Relaxed surfaces of Cu2HgGeSe2S2 (C2)

Miller indices refer to the conventional cell with roughly a = 12.2 Å, b = 5.7 Å, c = 5.7 Å, beta = 116.9°. A slab's termination, or an adsorbate's site, needn't be the most stable one. Unless it was free, the lattice is the bulk crystal's, which may come from another functional.

A (100) slab with H added as an adsorbate (Cu4Ge2HHg2S4Se4, net moment 1 μB), relaxed in RPBE with the first 11 atoms held:
17
Lattice="5.7736 0 0 0 5.7995 0 0 0 25.2094" pbc="T T F"
Cu 0.081 0.08 6.911
Se 4.449 1.867 6.978
S 1.394 4.197 7.151
Hg 2.926 0.16 8.455
Ge 0.061 3.055 8.638
S 1.32 1.72 10.047
Se 4.44 4.389 10.143
Cu 5.73 0.365 11.358
Cu 2.843 2.897 11.351
Se 1.554 4.673 12.566
S 4.207 1.542 12.662
Ge 2.948 0.21 14.075
Hg 0.043 3.059 14.234
S 4.269 4.794 15.496
Se 1.609 1.451 15.737
Cu 2.735 3.445 16.347
H 1.849 3.378 17.593

A (100) slab with H added as an adsorbate (Cu4Ge2HHg2S4Se4), relaxed in RPBE with the first 11 atoms held:
17
Lattice="5.7736 0 0 0 5.7995 0 0 0 25.2094" pbc="T T F"
Cu 0.081 0.08 6.911
Se 4.449 1.867 6.978
S 1.394 4.197 7.151
Hg 2.926 0.16 8.455
Ge 0.061 3.055 8.638
S 1.32 1.72 10.047
Se 4.44 4.389 10.143
Cu 5.73 0.365 11.358
Cu 2.843 2.897 11.351
Se 1.554 4.673 12.566
S 4.207 1.542 12.662
Ge 2.998 0.254 14.057
Hg 0.26 3.255 14.388
H 5.006 2.34 15.626
S 4.278 5.148 15.662
Se 1.896 1.497 15.822
Cu 3.56 3.084 15.754
